Relaxed structures: Ia-3 Sc2O3(100) on Pca21 ZrO2(100)

1 cell of Sc2O3(100) on 4 of ZrO2(100), with [010] along [010]; the film is strained by +3.4% and +2.9% in the plane and −2.8% along its normal. The learned potential PET-MAD placed the film on the substrate, for up to three pairs of terminations. DFT then relaxed up to 6 Å on each side of the interface, with the rest of the substrate held and the rest of the film rigid, and the same atoms of each slab alone.

The strained slab of Ia-3 Sc2O3(100) alone (96 O and 64 Sc atoms), relaxed in r2SCAN+rVV10:
160
Lattice="10.1283 0 0 0 10.1708 0 0 0 34.56" pbc="T T F"
O 2.385 1.189 6.811
O 10.11 8.997 6.811
Sc 1.184 0.007 7.844
Sc 3.58 2.081 7.954
Sc 8.916 8.102 7.954
Sc 6.247 5.091 8.319
O 4.516 3.9 8.563
O 7.978 6.283 8.565
O 9.891 1.337 8.848
O 2.604 8.845 8.848
O 5.039 1.089 8.865
O 7.457 9.093 8.865
O 7.227 3.848 9.42
O 5.268 6.334 9.42
O 2.455 1.396 9.485
O 10.04 8.784 9.485
Sc 8.743 0.102 10.009
Sc 3.753 10.079 10.009
Sc 5.885 2.429 10.119
Sc 6.612 7.752 10.118
Sc 0.834 2.264 10.215
Sc 3.868 5.053 10.199
Sc 8.627 5.128 10.199
Sc 1.534 7.917 10.215
O 2.392 3.741 10.949
O 10.104 6.44 10.95
O 7.445 1.436 11.004
O 5.052 8.745 11.004
O 9.779 3.713 11.297
O 2.717 6.468 11.297
O 5.119 4.081 11.389
O 7.377 6.1 11.39
O 0.017 0.931 11.467
O 2.351 9.249 11.467
O 4.765 1.35 11.563
O 7.732 8.831 11.562
Sc 1.184 5.09 12.056
Sc 6.248 0.004 12.177
Sc 8.748 2.17 12.493
Sc 3.705 2.885 12.495
Sc 8.792 7.297 12.495
Sc 3.748 8.01 12.494
Sc 1.184 0.004 12.909
Sc 6.248 5.09 12.871
O 2.704 1.353 13.499
O 7.766 3.734 13.499
O 4.729 6.446 13.499
O 9.793 8.829 13.497
O 7.359 0.993 13.633
O 2.304 4.108 13.63
O 0.064 6.074 13.631
O 5.138 9.187 13.634
O 10.101 1.411 14.023
O 5.034 3.686 14.024
O 7.463 6.494 14.023
O 2.396 8.77 14.025
Sc 3.718 0.005 14.889
Sc 8.781 0.007 14.89
Sc 1.537 2.548 14.89
Sc 6.601 2.549 14.89
Sc 3.717 5.088 14.892
Sc 8.78 5.089 14.887
Sc 0.831 7.631 14.888
Sc 5.897 7.629 14.89
O 5.038 1.41 15.755
O 10.1 3.686 15.755
O 2.398 6.495 15.757
O 7.459 8.77 15.754
O 2.295 0.992 16.145
O 7.371 4.108 16.148
O 5.129 6.071 16.147
O 0.072 9.187 16.145
O 7.769 1.353 16.281
O 2.704 3.735 16.279
O 9.791 6.445 16.279
O 4.729 8.826 16.281
Sc 6.249 0.005 16.93
Sc 1.184 5.09 16.932
Sc 3.716 2.181 17.28
Sc 8.78 2.914 17.281
Sc 3.717 7.267 17.281
Sc 8.778 8 17.28
Sc 1.184 0.004 17.63
Sc 6.249 5.09 17.63
O 9.793 1.36 18.282
O 4.728 3.744 18.279
O 7.769 6.438 18.281
O 2.702 8.819 18.282
O 5.128 0.988 18.414
O 0.074 4.101 18.416
O 2.294 6.078 18.416
O 7.368 9.193 18.413
O 2.399 1.409 18.806
O 7.46 3.684 18.808
O 5.037 6.496 18.806
O 10.098 8.771 18.806
Sc 3.716 0.003 19.67
Sc 8.781 0.003 19.674
Sc 0.833 2.543 19.672
Sc 5.896 2.546 19.671
Sc 3.717 5.093 19.673
Sc 8.783 5.09 19.671
Sc 1.537 7.634 19.672
Sc 6.601 7.633 19.672
O 7.463 1.41 20.539
O 2.395 3.684 20.536
O 10.102 6.496 20.538
O 5.036 8.772 20.538
O 0.065 0.986 20.929
O 5.136 4.101 20.928
O 7.359 6.077 20.928
O 2.307 9.193 20.931
O 4.727 1.36 21.062
O 9.793 3.74 21.064
O 2.705 6.439 21.063
O 7.769 8.82 21.061
Sc 6.247 0.004 21.689
Sc 1.183 5.09 21.65
Sc 8.789 2.213 22.06
Sc 3.747 2.927 22.059
Sc 8.747 7.252 22.06
Sc 3.707 7.968 22.061
Sc 6.248 5.089 22.377
Sc 1.185 0.005 22.502
O 7.72 3.743 22.994
O 4.776 6.434 22.994
O 2.356 4.159 23.09
O 0.012 6.02 23.091
O 7.381 1.014 23.179
O 5.116 9.164 23.179
O 2.718 1.378 23.267
O 9.781 8.8 23.269
O 10.109 1.351 23.615
O 5.049 3.656 23.556
O 7.449 6.521 23.557
O 2.391 8.827 23.613
Sc 1.534 2.829 24.342
Sc 0.835 7.348 24.343
Sc 8.639 0.04 24.354
Sc 6.605 2.67 24.437
Sc 5.891 7.507 24.436
Sc 3.858 10.139 24.356
Sc 3.754 4.987 24.548
Sc 8.741 5.19 24.551
O 5.258 1.257 25.144
O 10.047 3.708 25.069
O 2.452 6.473 25.072
O 7.239 8.92 25.138
O 2.603 3.762 25.71
O 7.458 3.993 25.699
O 5.042 6.18 25.694
O 9.894 6.414 25.713
O 7.983 1.181 26.018
O 4.516 8.993 26.02
Sc 6.248 0.001 26.218
Sc 8.934 2.998 26.586
Sc 3.57 7.172 26.591
Sc 1.185 5.087 26.711
O 10.122 3.88 27.741
O 2.373 6.292 27.742

The interface (208 O, 64 Sc and 56 Zr atoms), relaxed in r2SCAN+rVV10:
328
Lattice="10.1283 0 0 0 10.1708 0 0 0 53.76" pbc="T T F"
O 0.026 3.837 7.245
O 5.09 3.837 7.245
O 0.026 8.922 7.245
O 5.09 8.922 7.245
O 2.509 1.144 7.428
O 7.573 1.144 7.428
O 2.509 6.23 7.428
O 7.573 6.23 7.428
Zr 1.216 2.555 8.195
Zr 6.281 2.555 8.195
Zr 1.216 7.64 8.195
Zr 6.281 7.64 8.195
Zr 3.831 5.036 8.351
Zr 8.895 5.036 8.351
Zr 3.831 10.122 8.351
Zr 8.895 10.122 8.351
O 2.74 3.485 9.05
O 7.804 3.485 9.05
O 2.74 8.57 9.05
O 7.804 8.57 9.05
O 0.097 1.267 9.306
O 5.161 1.267 9.306
O 0.097 6.352 9.306
O 5.161 6.352 9.306
O 0.111 3.8 9.843
O 5.176 3.8 9.843
O 0.111 8.885 9.843
O 5.176 8.885 9.843
O 2.765 0.863 10.172
O 7.83 0.863 10.172
O 2.765 5.948 10.172
O 7.83 5.948 10.172
Zr 3.851 2.543 10.791
Zr 8.916 2.543 10.791
Zr 3.851 7.628 10.791
Zr 8.916 7.628 10.791
Zr 1.19 5.065 11.079
Zr 6.254 5.065 11.079
Zr 1.19 10.15 11.079
Zr 6.254 10.15 11.079
O 2.205 3.311 11.675
O 7.27 3.311 11.675
O 2.205 8.397 11.675
O 7.27 8.397 11.675
O 4.886 1.264 12.093
O 9.95 1.264 12.093
O 4.886 6.349 12.093
O 9.95 6.349 12.093
O 4.88 3.803 12.414
O 9.944 3.803 12.414
O 4.88 8.888 12.414
O 9.944 8.888 12.414
O 2.175 0.709 12.885
O 7.239 0.709 12.885
O 2.175 5.795 12.885
O 7.239 5.795 12.885
Zr 1.179 2.551 13.421
Zr 6.244 2.551 13.421
Zr 1.179 7.636 13.421
Zr 6.244 7.636 13.421
Zr 3.885 0.008 13.746
Zr 8.949 0.008 13.746
Zr 3.885 5.094 13.746
Zr 8.949 5.094 13.746
O 2.889 3.252 14.282
O 7.954 3.252 14.282
O 2.889 8.337 14.282
O 7.954 8.337 14.282
O 0.195 1.271 14.809
O 5.259 1.271 14.809
O 0.195 6.357 14.809
O 5.259 6.357 14.809
O 0.195 3.814 14.994
O 5.259 3.814 14.994
O 0.195 8.9 14.994
O 5.259 8.9 14.994
O 2.889 0.709 15.521
O 7.954 0.709 15.521
O 2.889 5.795 15.521
O 7.954 5.795 15.521
Zr 3.885 2.551 16.057
Zr 8.949 2.551 16.057
Zr 3.885 7.636 16.057
Zr 8.949 7.636 16.057
Zr 1.179 0.008 16.382
Zr 6.244 0.008 16.382
Zr 1.179 5.094 16.382
Zr 6.244 5.094 16.382
O 2.175 3.252 16.918
O 7.239 3.252 16.918
O 2.175 8.337 16.918
O 7.239 8.337 16.918
O 4.869 1.271 17.445
O 9.934 1.271 17.445
O 4.869 6.357 17.445
O 9.934 6.357 17.445
O 4.869 3.814 17.63
O 9.934 3.814 17.63
O 4.869 8.9 17.63
O 9.934 8.9 17.63
O 2.175 0.709 18.157
O 7.239 0.709 18.157
O 2.175 5.795 18.157
O 7.239 5.795 18.157
Zr 1.179 2.551 18.693
Zr 6.244 2.551 18.693
Zr 1.179 7.636 18.693
Zr 6.244 7.636 18.693
Zr 3.885 0.008 19.017
Zr 8.949 0.008 19.017
Zr 3.885 5.094 19.017
Zr 8.949 5.094 19.017
O 2.889 3.252 19.554
O 7.954 3.252 19.554
O 2.889 8.337 19.554
O 7.954 8.337 19.554
O 0.197 1.254 20.018
O 5.231 1.287 20.025
O 0.192 6.335 20.036
O 5.242 6.36 20.048
O 0.181 3.8 20.316
O 5.276 8.908 20.268
O 5.256 3.832 20.364
O 0.148 8.874 20.365
O 7.909 0.814 20.734
O 2.885 0.711 20.813
O 2.89 5.799 20.783
O 7.902 5.865 20.775
Zr 8.948 2.53 21.335
Zr 3.892 7.628 21.335
Zr 3.871 2.557 21.351
Zr 8.916 7.579 21.393
Zr 6.257 0.046 21.59
Zr 1.234 5.045 21.636
Zr 6.215 5.165 21.704
Zr 1.247 10.07 21.669
O 2.227 3.266 22.246
O 2.213 8.297 22.242
O 7.389 3.517 22.309
O 7.404 8.603 22.301
O 9.988 1.164 22.533
O 4.938 1.3 22.593
O 10.045 6.299 22.606
O 4.959 6.46 22.657
O 4.902 8.96 22.859
O 9.977 3.721 23.035
O 4.9 3.909 23.151
O 10.051 8.799 23.23
O 7.328 0.99 23.369
O 2.323 5.833 23.401
O 7.414 6.166 23.401
O 2.223 0.738 23.488
Zr 1.165 2.375 24.001
Zr 6.265 2.602 24.001
Zr 1.205 7.383 24.102
Zr 6.22 7.763 24.069
Zr 8.905 0.042 24.175
Zr 8.788 4.963 24.157
Zr 3.962 10.161 24.21
Zr 3.775 5.147 24.548
O 2.615 8.534 24.927
O 7.512 3.723 25.043
O 9.969 1.399 25.104
O 4.8 1.672 25.103
O 7.641 8.929 25.076
O 2.5 3.403 25.174
O 0.092 5.897 25.221
O 5.197 6.416 25.242
O 5.104 9.025 25.441
O 2.876 5.856 26.248
Sc 3.809 7.697 26.535
Sc 3.764 2.436 26.821
Sc 1.132 4.711 26.903
Sc 6.475 9.516 26.983
O 9.862 3.451 27.501
O 4.499 0.83 27.648
O 5.102 3.532 27.669
O 7.826 8.271 27.732
O 0.276 0.432 27.827
O 2.525 8.366 27.831
O 7.329 0.774 28.045
O 2.405 3.402 28.026
O 5.158 8.334 28.057
O 0.336 5.902 28.237
Sc 0.811 2.004 28.782
Sc 8.94 9.776 28.788
Sc 6.011 2.008 28.903
Sc 9.062 4.562 28.962
Sc 3.713 9.69 29.003
Sc 3.887 4.506 29.089
Sc 1.491 7.284 29.13
Sc 6.685 7.375 29.091
O 2.456 1.001 29.822
O 7.538 3.228 29.786
O 5.126 6.019 29.775
O 10.121 8.356 29.887
O 7.867 5.992 30.148
O 5.177 0.53 30.218
O 0.142 3.663 30.231
O 2.446 5.639 30.153
O 9.819 0.953 30.338
O 7.404 8.766 30.297
O 4.826 3.288 30.362
O 2.712 8.421 30.482
Sc 6.386 4.653 30.95
Sc 1.204 9.819 31.003
Sc 3.767 1.722 31.332
Sc 8.849 2.466 31.325
Sc 3.788 6.838 31.349
Sc 8.848 7.595 31.349
Sc 1.262 4.648 31.679
Sc 6.312 9.769 31.709
O 7.837 0.933 32.331
O 2.77 3.314 32.332
O 9.862 6.026 32.332
O 4.797 8.41 32.33
O 2.363 0.573 32.466
O 7.437 3.688 32.463
O 5.196 5.654 32.464
O 0.142 8.767 32.466
O 5.106 0.992 32.856
O 0.039 3.266 32.856
O 2.467 6.075 32.856
O 7.528 8.35 32.858
Sc 1.605 2.13 33.723
Sc 6.67 2.129 33.722
Sc 3.784 4.669 33.72
Sc 8.849 4.669 33.724
Sc 0.901 7.21 33.723
Sc 5.964 7.212 33.721
Sc 3.785 9.759 33.723
Sc 8.851 9.757 33.721
O 0.042 0.991 34.588
O 5.105 3.267 34.588
O 7.531 6.076 34.59
O 2.463 8.35 34.586
O 7.428 0.573 34.978
O 2.375 3.688 34.981
O 0.133 5.652 34.979
O 5.205 8.767 34.978
O 2.773 0.934 35.113
O 7.837 3.315 35.111
O 4.795 6.026 35.112
O 9.861 8.406 35.114
Sc 6.316 4.67 35.764
Sc 1.253 9.757 35.763
Sc 8.848 1.762 36.112
Sc 3.784 2.495 36.113
Sc 8.85 6.848 36.113
Sc 3.782 7.581 36.113
Sc 1.253 4.671 36.463
Sc 6.316 9.755 36.462
O 4.798 0.941 37.114
O 9.861 3.324 37.112
O 2.773 6.019 37.114
O 7.834 8.4 37.114
O 0.132 0.569 37.246
O 5.206 3.682 37.249
O 7.427 5.659 37.248
O 2.373 8.774 37.245
O 7.532 0.989 37.639
O 2.464 3.265 37.64
O 0.042 6.077 37.638
O 5.103 8.352 37.639
Sc 0.9 2.127 38.503
Sc 5.965 2.124 38.505
Sc 3.787 4.671 38.504
Sc 8.849 4.674 38.505
Sc 1.606 7.214 38.505
Sc 6.669 7.215 38.505
Sc 3.785 9.754 38.507
Sc 8.849 9.755 38.502
O 2.467 0.991 39.372
O 7.528 3.265 39.368
O 5.106 6.077 39.37
O 0.04 8.352 39.37
O 5.197 0.567 39.762
O 0.14 3.682 39.76
O 2.363 5.658 39.76
O 7.439 8.774 39.764
O 9.859 0.941 39.895
O 4.797 3.321 39.896
O 7.837 6.019 39.896
O 2.773 8.401 39.894
Sc 6.32 4.66 40.523
Sc 1.229 9.772 40.548
Sc 3.759 1.809 40.874
Sc 8.856 2.491 40.897
Sc 3.751 6.825 40.886
Sc 8.85 7.59 40.88
Sc 1.325 4.61 41.223
Sc 6.292 9.797 41.257
O 9.923 6.01 41.79
O 7.81 0.934 41.893
O 2.816 3.322 41.887
O 5.181 5.651 41.937
O 2.346 0.594 41.983
O 7.473 3.698 42.003
O 4.767 8.443 42.06
O 0.06 8.795 42.085
O 5.069 1.04 42.409
O 0.075 3.238 42.397
O 2.486 6.088 42.373
O 7.479 8.404 42.445
Sc 5.908 7.056 43.109
Sc 8.977 4.684 43.184
Sc 0.964 7.115 43.184
Sc 3.613 9.878 43.186
Sc 6.555 2.249 43.259
Sc 8.72 9.757 43.279
Sc 1.743 2.322 43.459
Sc 3.762 4.679 43.52
O 7.54 6.07 43.891
O 2.27 8.472 43.968
O 5.33 3.493 44.159
O 0.076 1.088 44.344
O 2.314 3.809 44.462
O 0.027 5.864 44.47
O 7.433 0.771 44.557
O 4.928 6.152 44.584
O 2.752 0.794 44.657
O 8.042 3.453 44.673
O 9.575 8.675 44.957
Sc 1.28 9.73 45.018
Sc 6.415 4.945 45.211
Sc 8.726 1.851 45.376
Sc 8.729 6.823 45.381
O 7.572 5.829 46.545

The strained slab of Ia-3 Sc2O3(100) alone (96 O and 64 Sc atoms), relaxed in r2SCAN+rVV10:
160
Lattice="10.1283 0 0 0 10.1708 0 0 0 34.56" pbc="T T F"
O 5.024 8.624 6.846
Sc 3.867 2.437 8.019
Sc 3.851 7.635 8
Sc 6.176 9.508 8.182
Sc 1.192 4.726 8.37
O 3.021 5.784 8.453
O 4.545 0.831 8.72
O 9.858 3.486 8.742
O 5.158 3.511 8.841
O 7.673 8.295 8.808
O 0.157 0.483 8.936
O 2.442 8.593 8.937
O 2.404 3.2 9.071
O 7.255 0.782 9.241
O 0.205 5.977 9.427
O 5.055 8.383 9.493
Sc 0.74 1.968 9.944
Sc 8.835 9.775 9.872
Sc 6.034 2.036 10.129
Sc 3.861 4.689 10.124
Sc 8.985 4.582 10.197
Sc 1.509 7.337 10.212
Sc 3.626 9.764 10.21
Sc 6.684 7.403 10.282
O 2.398 1.043 11.001
O 7.522 3.249 10.981
O 5.11 6.053 10.952
O 10.112 8.37 11.02
O 2.401 5.65 11.317
O 7.831 6.013 11.338
O 5.126 0.584 11.391
O 0.116 3.696 11.412
O 9.774 0.961 11.504
O 4.778 3.35 11.508
O 7.41 8.807 11.456
O 2.678 8.441 11.61
Sc 6.304 4.661 12.135
Sc 1.144 9.838 12.169
Sc 3.736 1.79 12.495
Sc 8.83 2.48 12.515
Sc 3.749 6.864 12.514
Sc 8.841 7.625 12.505
Sc 1.234 4.681 12.848
Sc 6.275 9.795 12.871
O 7.798 0.96 13.501
O 2.732 3.342 13.501
O 9.823 6.054 13.501
O 4.758 8.437 13.499
O 2.324 0.601 13.635
O 7.398 3.716 13.633
O 5.158 5.682 13.633
O 0.103 8.795 13.636
O 5.067 1.019 14.025
O 0 3.294 14.026
O 2.429 6.102 14.026
O 7.489 8.377 14.027
Sc 1.566 2.157 14.892
Sc 6.631 2.156 14.892
Sc 3.746 4.697 14.889
Sc 8.81 4.696 14.894
Sc 0.862 7.237 14.892
Sc 5.925 7.239 14.89
Sc 3.746 9.786 14.892
Sc 8.812 9.784 14.891
O 0.003 1.018 15.758
O 5.066 3.294 15.757
O 7.492 6.103 15.759
O 2.425 8.378 15.756
O 7.389 0.6 16.148
O 0.094 5.679 16.149
O 5.166 8.795 16.148
O 2.336 3.716 16.151
O 2.734 0.961 16.283
O 7.798 3.342 16.281
O 4.756 6.053 16.282
O 9.822 8.434 16.283
Sc 6.277 4.698 16.934
Sc 1.214 9.784 16.933
Sc 8.81 1.789 17.282
Sc 3.746 2.522 17.283
Sc 8.811 6.875 17.283
Sc 3.743 7.608 17.282
Sc 1.215 4.698 17.632
Sc 6.278 9.782 17.632
O 4.759 0.968 18.284
O 9.822 3.352 18.282
O 2.734 6.046 18.283
O 7.796 8.427 18.284
O 0.094 0.596 18.416
O 5.167 3.709 18.418
O 7.388 5.686 18.418
O 2.334 8.801 18.415
O 7.493 1.017 18.808
O 2.425 3.292 18.81
O 0.003 6.104 18.808
O 5.064 8.379 18.808
Sc 0.861 2.154 19.673
Sc 5.926 2.151 19.675
Sc 3.748 4.699 19.674
Sc 8.81 4.701 19.675
Sc 1.567 7.241 19.674
Sc 6.63 7.242 19.675
Sc 3.746 9.781 19.676
Sc 8.81 9.782 19.672
O 2.428 1.018 20.541
O 7.489 3.292 20.538
O 5.068 6.104 20.54
O 0.002 8.38 20.54
O 5.159 0.594 20.931
O 0.102 3.709 20.93
O 2.325 5.685 20.93
O 7.401 8.801 20.933
O 9.82 0.968 21.064
O 4.758 3.348 21.066
O 7.799 6.047 21.065
O 2.734 8.428 21.064
Sc 6.282 4.688 21.692
Sc 1.191 9.8 21.718
Sc 3.72 1.836 22.044
Sc 8.811 7.617 22.05
Sc 8.817 2.519 22.067
Sc 3.713 6.852 22.055
Sc 1.287 4.637 22.392
Sc 6.254 9.825 22.427
O 9.885 6.037 22.96
O 7.771 0.961 23.063
O 2.777 3.35 23.057
O 5.143 5.679 23.107
O 2.308 0.621 23.153
O 7.434 3.725 23.173
O 4.729 8.471 23.229
O 0.022 8.822 23.255
O 2.447 6.116 23.543
O 5.03 1.067 23.579
O 0.036 3.265 23.566
O 7.44 8.431 23.615
Sc 5.869 7.083 24.279
Sc 6.517 2.276 24.428
Sc 8.939 4.711 24.354
Sc 0.926 7.142 24.353
Sc 8.681 9.784 24.449
Sc 3.574 9.905 24.356
Sc 1.704 2.35 24.629
Sc 3.724 4.707 24.689
O 7.501 6.097 25.061
O 2.232 8.5 25.138
O 5.292 3.521 25.328
O 0.037 1.115 25.514
O 2.275 3.836 25.632
O 10.116 5.891 25.639
O 7.394 0.799 25.727
O 2.713 0.822 25.826
O 8.004 3.481 25.843
O 4.889 6.179 25.754
O 9.536 8.702 26.126
Sc 1.241 9.757 26.188
Sc 6.376 4.973 26.38
Sc 8.687 1.879 26.546
Sc 8.691 6.851 26.55
O 7.533 5.856 27.714
